Relaxed point defects in As2Se3 (P21/c)

Each is one defect in a periodic cell, named by the atoms that it adds and removes. Nearby atoms may have rearranged, and its site needn't be the most stable one. Unless it was free, the lattice is the bulk crystal's, which may come from another functional.

One interstitial P atom (As24PSe36, charge +1), loosely relaxed in r2SCAN+rVV10:
61
Lattice="0 10.0007 0 0.1046 0 12.0851 12.9803 0 0.0072" pbc="T T T"
As 3.876 6.787 0.082
As 8.012 6.812 0.148
As 12.513 6.704 0.19
Se 0.159 8.787 1.173
Se 8.75 8.824 1.234
Se 4.413 8.861 1.182
Se 2.007 1.924 1.491
Se 6.32 2.021 1.502
Se 10.601 2.01 1.51
Se 2.395 5.918 1.815
Se 10.931 5.854 1.831
Se 6.517 5.961 1.876
As 1.88 8.07 2.742
As 10.283 7.938 2.847
As 5.961 8.087 2.877
As 0.6 2.985 3.181
As 4.892 3.015 3.21
As 9.248 3.093 3.215
Se 4.312 0.892 4.202
Se 12.912 0.91 4.244
Se 8.708 0.97 4.252
Se 0.468 6.964 4.41
Se 8.768 6.847 4.475
Se 4.605 7.056 4.633
Se 10.914 3.947 4.747
Se 2.147 3.78 4.866
Se 6.439 3.803 4.898
P 10.674 6.913 5.734
As 2.801 1.735 5.926
As 7.091 1.736 5.914
As 11.464 1.951 5.925
As 1.648 8.138 6.105
As 6.018 8.267 6.231
As 10.474 9.094 6.477
Se 2.24 6.168 7.268
Se 6.682 6.215 7.282
Se 8.483 2.915 7.537
Se 4.199 2.968 7.523
Se 12.953 2.985 7.561
Se 10.416 5.731 7.634
Se 12.648 8.812 7.713
Se 4.46 9.087 7.902
Se 8.84 9.15 8.203
As 12.291 6.686 8.927
As 3.878 6.964 8.889
As 8.174 6.932 9.043
As 2.821 1.935 9.248
As 11.487 1.984 9.243
As 7.092 1.942 9.289
Se 2.221 4.035 10.268
Se 6.524 4.074 10.265
Se 10.922 4.067 10.342
Se 2.475 7.959 10.596
Se 11.16 7.878 10.691
Se 6.696 8.074 10.684
Se 13.016 1.118 10.894
Se 4.391 1.169 10.92
Se 8.707 1.206 10.949
As 0.715 3.144 11.973
As 5.007 3.223 11.98
As 9.318 3.246 12.009

One interstitial P atom (As24PSe36, charge +3), loosely relaxed in r2SCAN+rVV10:
61
Lattice="0 10.0007 0 0.1046 0 12.0851 12.9803 0 0.0072" pbc="T T T"
P 2.484 0.212 0.097
As 3.752 6.79 0.138
As 8.073 6.799 0.15
As 12.432 6.789 0.189
Se 4.413 8.93 1.11
Se 8.722 8.817 1.235
Se 0.06 8.817 1.345
Se 10.576 1.976 1.485
Se 2.136 2.079 1.505
Se 6.273 2.062 1.471
Se 6.427 5.991 1.822
Se 2.292 5.886 1.861
Se 10.908 5.904 1.878
As 1.691 7.953 2.942
As 10.283 8.009 2.898
As 6.037 8.017 2.987
As 9.233 3.019 3.204
As 4.89 3.088 3.228
As 0.179 3.019 3.39
Se 8.655 0.934 4.24
Se 4.283 0.957 4.188
Se 12.856 0.789 4.273
Se 0.27 6.966 4.623
Se 4.626 7.026 4.628
Se 8.865 6.968 4.595
Se 1.932 3.793 4.844
Se 11.022 3.757 4.801
Se 6.475 3.853 4.876
As 2.686 1.723 5.839
As 7.109 1.801 5.923
As 11.406 1.662 6.022
As 1.686 8.194 6.218
As 10.293 8.195 6.194
As 6.024 8.292 6.238
Se 2.372 6.139 7.228
Se 6.614 6.206 7.263
Se 10.942 6.157 7.262
Se 4.071 2.971 7.456
Se 8.532 3.005 7.531
Se 12.85 2.945 7.565
Se 0.145 9.042 7.905
Se 4.453 9.107 7.899
Se 8.813 9.058 7.921
As 3.975 6.94 8.842
As 12.52 6.936 8.925
As 8.206 6.958 8.934
As 2.549 2.083 9.089
As 7.186 1.917 9.231
As 11.479 1.933 9.305
Se 6.423 4.008 10.209
Se 2.129 4.151 10.228
Se 11.032 4.04 10.359
Se 2.443 7.908 10.541
Se 6.81 8.014 10.632
Se 11.139 7.978 10.659
Se 4.293 1.184 10.753
Se 8.726 1.197 10.93
Se 0.112 1.112 10.996
As 0.686 3.251 11.972
As 4.962 3.25 11.967
As 9.342 3.257 11.972

One interstitial P atom (As24PSe36, charge -2, atomic moments summing to 0.6 μB), loosely relaxed in r2SCAN+rVV10:
61
Lattice="0 10.0007 0 0.1046 0 12.0851 12.9803 0 0.0072" pbc="T T T"
As 8.256 6.731 0.171
As 12.926 6.378 0.373
Se 12.864 8.632 1.223
Se 8.936 8.775 1.21
Se 4.611 8.923 1.226
Se 1.913 1.743 1.495
Se 10.544 2.001 1.502
Se 6.275 2.197 1.486
P 3.154 7.191 1.695
Se 6.664 5.958 1.848
Se 1.351 5.179 1.906
Se 10.641 5.628 1.895
As 6.233 8.131 2.827
As 10.361 7.734 2.914
As 1.622 8.595 2.853
As 0.479 2.84 3.198
As 4.844 3.146 3.209
As 9.244 3.141 3.226
Se 4.319 1.014 4.214
Se 8.591 1.01 4.259
Se 12.861 0.737 4.415
Se 0.641 7.084 4.491
Se 4.738 7.196 4.517
Se 8.803 6.942 4.657
Se 10.915 3.829 4.823
Se 2.01 3.786 4.854
Se 6.403 3.937 4.885
As 2.767 1.78 5.925
As 7.067 1.876 5.932
As 11.359 1.781 5.994
As 10.334 8.181 6.118
As 6.233 8.298 6.139
As 1.779 8.387 6.179
Se 11.021 6.157 7.181
Se 2.561 6.374 7.228
Se 6.631 6.273 7.329
Se 4.115 3.042 7.536
Se 8.484 3.089 7.538
Se 12.816 2.938 7.593
Se 0.075 9.147 7.73
Se 8.881 9.131 7.845
Se 4.722 9.355 7.757
As 8.334 7.058 8.945
As 12.534 7.06 8.875
As 4.043 7.347 8.9
As 2.848 1.788 9.214
As 7.062 2.069 9.245
As 11.375 1.907 9.273
Se 2.116 3.837 10.213
Se 10.9 4.044 10.299
Se 6.484 4.194 10.251
Se 2.506 8.571 10.323
Se 11.141 7.923 10.538
Se 6.934 8.012 10.666
Se 12.873 0.952 10.886
Se 4.451 1.217 10.942
Se 8.594 1.235 10.926
As 2.548 6.614 11.692
As 4.937 3.35 11.942
As 0.646 2.98 11.966
As 9.316 3.278 11.971

One interstitial P atom (As24PSe36, atomic moments summing to 0.6 μB), relaxed in r2SCAN+rVV10:
61
Lattice="0 10.0007 0 0.1046 0 12.0851 12.9803 0 0.0072" pbc="T T T"
As 8.078 6.734 0.141
As 3.836 6.769 0.139
As 12.449 6.806 0.12
Se 4.527 8.81 1.183
Se 8.711 8.8 1.165
Se 0.141 8.858 1.153
Se 1.98 2.044 1.47
Se 6.251 2.034 1.464
Se 10.62 2.012 1.504
Se 6.608 5.894 1.91
Se 2.288 5.963 1.859
Se 10.946 5.984 1.858
As 1.755 8.11 2.802
As 10.35 8.12 2.808
As 6.034 8.017 2.896
As 4.83 3.045 3.167
As 0.562 3.075 3.178
As 9.222 3.057 3.195
Se 4.181 0.914 4.117
Se 8.659 0.925 4.18
Se 12.95 0.954 4.192
Se 4.553 7.011 4.568
Se 9.047 7.142 4.615
Se 0.336 7.153 4.577
Se 10.858 3.863 4.809
Se 6.405 3.722 4.874
Se 2.102 3.845 4.876
As 6.964 1.589 5.803
As 2.737 1.767 5.889
As 11.484 1.829 5.93
As 10.285 8.583 6.148
As 5.986 8.174 6.188
As 1.805 8.302 6.182
P 11.448 6.712 6.954
Se 6.445 6.09 7.248
Se 2.377 6.229 7.234
Se 9.885 5.295 7.383
Se 8.362 2.609 7.508
Se 4.188 2.928 7.504
Se 12.905 3.033 7.532
Se 4.528 9.111 7.916
Se 0.358 9.225 7.933
Se 8.751 8.965 7.966
As 8.145 6.787 8.833
As 3.946 6.992 8.926
As 12.646 7.106 8.915
As 2.734 1.972 9.229
As 11.473 2.022 9.243
As 6.99 1.79 9.329
Se 6.495 3.996 10.197
Se 2.201 4.115 10.215
Se 10.883 4.093 10.347
Se 11.125 8.003 10.586
Se 6.75 7.933 10.667
Se 2.549 8.028 10.652
Se 8.686 1.15 10.932
Se 4.253 1.183 10.947
Se 13.015 1.223 10.923
As 4.954 3.251 11.938
As 9.326 3.215 11.974
As 0.693 3.283 11.95

One interstitial P atom (As24PSe36, charge +2, atomic moments summing to 0.6 μB), loosely relaxed in r2SCAN+rVV10:
61
Lattice="0 10.0007 0 0.1046 0 12.0851 12.9803 0 0.0072" pbc="T T T"
P 2.45 0.236 0.047
As 3.812 6.828 0.187
As 8.101 6.769 0.152
As 12.449 6.81 0.182
Se 8.745 8.79 1.245
Se 0.07 8.833 1.34
Se 4.35 8.906 1.287
Se 2.057 2.129 1.434
Se 6.268 2.039 1.478
Se 10.581 2.001 1.467
Se 6.577 5.871 1.846
Se 2.27 5.908 1.85
Se 10.927 5.906 1.865
As 6.088 7.943 2.94
As 10.316 8 2.913
As 1.689 7.96 2.959
As 9.231 3.028 3.193
As 4.883 3.077 3.221
As 0.196 3.038 3.381
Se 8.658 0.931 4.214
Se 4.254 0.953 4.183
Se 12.86 0.81 4.264
Se 8.936 6.944 4.625
Se 0.259 6.962 4.644
Se 4.637 6.982 4.609
Se 1.945 3.798 4.845
Se 11.002 3.77 4.797
Se 6.456 3.831 4.887
As 2.684 1.729 5.854
As 7.106 1.767 5.905
As 11.399 1.685 6.013
As 1.69 8.191 6.224
As 6.031 8.229 6.2
As 10.325 8.198 6.214
Se 2.361 6.136 7.249
Se 6.65 6.184 7.286
Se 10.963 6.164 7.288
Se 4.09 2.967 7.457
Se 8.514 2.989 7.511
Se 12.817 2.952 7.563
Se 0.172 9.059 7.921
Se 4.479 9.083 7.88
Se 8.817 9.076 7.919
As 3.98 6.935 8.851
As 12.541 6.956 8.945
As 8.214 6.984 8.953
As 2.6 2.061 9.118
As 7.171 1.906 9.221
As 11.374 1.978 9.287
Se 6.433 4.001 10.209
Se 2.141 4.145 10.212
Se 10.853 4.109 10.277
Se 2.487 7.916 10.575
Se 6.81 8.019 10.658
Se 11.15 8.003 10.662
Se 4.329 1.163 10.761
Se 8.698 1.199 10.941
Se 12.976 1.179 10.944
As 0.633 3.279 11.93
As 4.974 3.237 11.97
As 9.303 3.277 11.967

One interstitial Ni atom (As24NiSe36, charge +2, atomic moments summing to 1.8 μB), relaxed in r2SCAN+rVV10:
61
Lattice="0 10.0007 0 0.1046 0 12.0851 12.9803 0 0.0072" pbc="T T T"
Ni 2.171 9.995 0.009
As 3.814 6.686 0.146
As 12.527 6.821 0.137
As 8.098 6.765 0.163
Se 4.385 8.82 1.089
Se 8.743 8.821 1.19
Se 0.307 8.871 1.267
Se 1.997 2.062 1.445
Se 6.215 1.995 1.464
Se 10.57 2.021 1.481
Se 6.497 5.971 1.848
Se 2.335 5.845 1.883
Se 11.047 6.019 1.873
As 5.975 8.075 2.879
As 10.313 8.101 2.872
As 1.841 7.937 2.964
As 0.407 2.953 3.231
As 4.83 3.026 3.203
As 9.191 3.058 3.196
Se 12.889 0.816 4.21
Se 4.228 0.907 4.191
Se 8.594 0.949 4.198
Se 0.338 7.017 4.615
Se 4.625 7.035 4.598
Se 8.943 7.033 4.57
Se 10.831 3.793 4.839
Se 1.983 3.782 4.854
Se 6.392 3.815 4.868
As 2.689 1.732 5.883
As 11.379 1.714 5.91
As 7.065 1.767 5.907
As 10.349 8.228 6.196
As 1.744 8.259 6.214
As 6.036 8.28 6.195
Se 2.451 6.209 7.241
Se 11.021 6.179 7.233
Se 6.587 6.201 7.262
Se 4.095 2.975 7.481
Se 8.472 2.964 7.531
Se 12.791 2.958 7.506
Se 8.822 9.05 7.904
Se 0.206 9.087 7.905
Se 4.524 9.177 7.893
As 8.225 6.939 8.905
As 4.028 7.039 8.864
As 12.583 6.967 8.898
As 2.594 2.052 9.132
As 7.102 1.896 9.229
As 11.44 1.919 9.226
Se 6.366 3.979 10.226
Se 2.101 4.147 10.21
Se 10.92 4.026 10.253
Se 6.844 7.975 10.619
Se 11.2 8 10.637
Se 2.439 7.93 10.651
Se 4.132 1.121 10.828
Se 8.67 1.171 10.912
Se 13.031 1.17 11.013
As 9.317 3.23 11.934
As 0.623 3.304 11.947
As 4.888 3.172 11.964

One interstitial Ni atom (As24NiSe36, charge +4), loosely relaxed in r2SCAN+rVV10:
61
Lattice="0 10.0007 0 0.1046 0 12.0851 12.9803 0 0.0072" pbc="T T T"
As 3.749 6.676 0.109
As 12.546 6.875 0.11
As 8.066 6.738 0.176
Se 4.314 8.816 1.084
Se 8.626 8.811 1.229
Se 0.378 8.931 1.266
Se 2.039 1.949 1.395
Se 6.243 1.954 1.436
Se 10.573 2.003 1.439
Se 2.292 5.787 1.849
Se 6.386 5.928 1.791
Se 11.082 6.084 1.859
As 5.924 8.005 2.869
As 10.256 8.121 2.875
As 1.899 7.868 2.974
As 4.838 2.964 3.179
As 9.248 3.038 3.184
As 0.306 2.894 3.266
Se 12.878 0.73 4.224
Se 4.255 0.857 4.198
Se 8.649 0.943 4.2
Se 0.342 7.018 4.615
Se 4.585 7.006 4.613
Se 8.932 6.988 4.569
Se 11.012 3.774 4.746
Se 1.96 3.739 4.821
Se 6.408 3.806 4.808
As 2.68 1.685 5.857
As 11.385 1.678 5.909
As 7.096 1.781 5.884
As 10.316 8.198 6.19
As 1.74 8.266 6.22
As 6.014 8.29 6.173
Se 2.467 6.218 7.258
Se 6.402 6.198 7.334
Se 10.987 6.17 7.272
Se 4.074 2.941 7.462
Se 8.465 2.991 7.515
Se 12.821 2.959 7.466
Se 8.758 9.025 7.876
Se 0.174 9.109 7.88
Se 4.516 9.227 7.859
As 4.118 7.063 8.814
As 8.154 6.939 8.907
As 12.565 7.002 8.9
As 2.518 2.089 9.104
As 7.14 1.852 9.203
As 11.483 1.965 9.212
Se 6.312 3.883 10.227
Se 2.136 4.177 10.223
Se 11.017 4.036 10.298
Se 6.825 7.979 10.645
Se 11.161 8.016 10.642
Se 2.385 8.009 10.682
Se 4.05 1.032 10.807
Se 8.775 1.179 10.85
Se 0.103 1.142 10.99
As 9.326 3.249 11.913
As 4.848 3.092 11.975
As 0.681 3.28 11.962
Ni 2.267 9.982 12.079

One interstitial Ni atom (As24NiSe36), loosely relaxed in r2SCAN+rVV10:
61
Lattice="0 10.0007 0 0.1046 0 12.0851 12.9803 0 0.0072" pbc="T T T"
As 3.871 6.763 0.117
As 8.145 6.762 0.142
As 12.443 6.764 0.117
Se 0.183 8.786 1.198
Se 4.454 8.801 1.206
Se 8.802 8.815 1.186
Se 1.912 2.074 1.383
Se 10.561 2.05 1.481
Se 6.21 2.053 1.463
Se 2.188 5.825 1.707
Se 10.944 5.916 1.848
Se 6.631 5.917 1.86
Ni 2.641 3.831 2.777
As 1.721 7.957 2.873
As 6.044 8.03 2.865
As 10.367 8.032 2.86
As 4.775 2.994 3.199
As 9.146 3.044 3.204
As 0.457 3.147 3.22
Se 0.036 0.925 4.204
Se 4.223 0.866 4.23
Se 8.529 0.917 4.17
Se 0.307 6.977 4.584
Se 4.641 7.011 4.581
Se 8.96 7.006 4.571
Se 6.328 3.823 4.881
Se 10.707 3.776 4.894
Se 2.063 3.881 5.01
As 2.742 1.717 5.943
As 11.436 1.705 5.882
As 7.036 1.768 5.898
As 1.707 8.239 6.178
As 6.048 8.24 6.18
As 10.354 8.229 6.18
Se 2.391 6.211 7.247
Se 6.705 6.185 7.222
Se 11.029 6.186 7.231
Se 4.169 2.941 7.531
Se 12.779 2.949 7.52
Se 8.465 2.969 7.498
Se 0.183 9.101 7.875
Se 4.546 9.096 7.895
Se 8.846 9.091 7.892
As 3.97 6.977 8.898
As 8.265 6.97 8.897
As 12.58 6.99 8.904
As 2.753 1.943 9.233
As 7.048 1.973 9.227
As 11.347 1.954 9.229
Se 2.154 4.085 10.163
Se 6.478 4.097 10.217
Se 10.758 4.079 10.208
Se 2.568 7.98 10.623
Se 6.855 7.986 10.615
Se 11.162 8.019 10.61
Se 4.32 1.191 10.914
Se 8.599 1.198 10.927
Se 12.917 1.21 10.924
As 0.612 3.291 11.876
As 4.934 3.268 11.923
As 9.258 3.255 11.953

One interstitial Ni atom (As24NiSe36, charge +1, atomic moments summing to 0.9 μB), loosely relaxed in r2SCAN+rVV10:
61
Lattice="0 10.0007 0 0.1046 0 12.0851 12.9803 0 0.0072" pbc="T T T"
As 12.566 6.813 0.125
As 3.861 6.698 0.181
As 8.147 6.736 0.177
Se 4.461 8.794 1.183
Se 8.789 8.814 1.173
Se 0.342 8.888 1.206
Se 1.931 2.025 1.388
Se 6.185 1.984 1.449
Se 10.533 2.042 1.456
Se 2.342 5.86 1.887
Se 6.617 5.873 1.872
Se 11.093 6.025 1.878
As 1.863 7.975 2.937
As 6.08 8.004 2.872
As 10.358 8.106 2.865
As 0.415 2.957 3.196
As 4.788 3.002 3.179
As 9.14 3.06 3.177
Se 12.853 0.836 4.184
Se 4.183 0.887 4.168
Se 8.56 0.932 4.161
Se 0.353 7.036 4.591
Se 4.661 7.001 4.581
Se 9.006 7.032 4.576
Se 1.99 3.771 4.837
Se 10.755 3.81 4.83
Se 6.338 3.789 4.86
As 2.657 1.712 5.874
As 7.02 1.732 5.87
As 11.348 1.742 5.89
As 1.76 8.249 6.204
As 6.053 8.228 6.189
As 10.389 8.242 6.205
Se 2.436 6.193 7.239
Se 11.058 6.183 7.223
Se 6.65 6.163 7.252
Se 4.068 2.926 7.484
Se 8.396 2.937 7.507
Se 12.743 2.966 7.497
Se 8.846 9.03 7.916
Se 0.241 9.085 7.912
Se 4.546 9.123 7.898
As 8.259 6.911 8.911
As 4.007 7.004 8.882
As 12.615 6.966 8.899
As 2.557 1.99 9.142
As 7.043 1.861 9.215
As 11.328 1.96 9.205
Se 6.305 3.939 10.207
Se 2.085 4.113 10.183
Se 10.783 4.082 10.217
Se 6.868 7.932 10.63
Se 11.219 7.983 10.63
Se 2.489 7.939 10.689
Se 4.082 1.077 10.87
Se 8.618 1.168 10.908
Se 12.937 1.169 10.901
As 9.247 3.243 11.918
As 0.57 3.265 11.887
As 4.831 3.154 11.959
Ni 2.262 9.985 12.079

One interstitial Ni atom (As24NiSe36, charge +3, atomic moments summing to 0.9 μB), relaxed in r2SCAN+rVV10:
61
Lattice="0 10.0007 0 0.1046 0 12.0851 12.9803 0 0.0072" pbc="T T T"
As 3.796 6.686 0.127
As 12.544 6.871 0.104
As 8.085 6.743 0.164
Se 4.388 8.804 1.1
Se 8.686 8.807 1.203
Se 0.347 8.924 1.27
Se 2.012 1.971 1.371
Se 6.225 1.953 1.459
Se 10.573 2.008 1.45
Se 6.467 5.93 1.823
Se 11.081 6.056 1.85
Se 2.316 5.829 1.859
As 5.97 8.025 2.873
As 10.281 8.109 2.867
As 1.879 7.909 2.97
As 4.831 2.984 3.192
As 9.238 3.05 3.18
As 0.329 2.904 3.267
Se 12.88 0.75 4.232
Se 4.231 0.873 4.195
Se 8.651 0.958 4.209
Se 0.339 7.025 4.607
Se 4.588 7.001 4.58
Se 8.944 6.998 4.566
Se 11.007 3.777 4.741
Se 1.962 3.753 4.822
Se 6.383 3.797 4.854
As 2.673 1.702 5.863
As 11.4 1.707 5.929
As 7.077 1.76 5.892
As 10.324 8.209 6.192
As 1.75 8.258 6.213
As 6.002 8.263 6.155
Se 11.015 6.172 7.228
Se 2.461 6.207 7.254
Se 6.402 6.194 7.341
Se 4.081 2.937 7.469
Se 8.459 2.974 7.515
Se 12.816 2.964 7.506
Se 8.753 9.017 7.874
Se 0.192 9.092 7.88
Se 4.52 9.215 7.853
As 4.092 7.06 8.809
As 8.168 6.925 8.904
As 12.57 6.981 8.89
As 2.542 2.051 9.107
As 7.122 1.865 9.215
As 11.43 1.944 9.213
Se 6.317 3.917 10.231
Se 2.107 4.133 10.214
Se 10.937 4.045 10.257
Se 6.827 7.967 10.63
Se 11.18 8.016 10.623
Se 2.411 7.992 10.703
Se 4.077 1.038 10.806
Se 8.714 1.164 10.88
Se 13.011 1.158 10.983
As 9.317 3.23 11.914
As 0.628 3.277 11.946
As 4.858 3.093 11.976
Ni 2.265 9.982 12.08
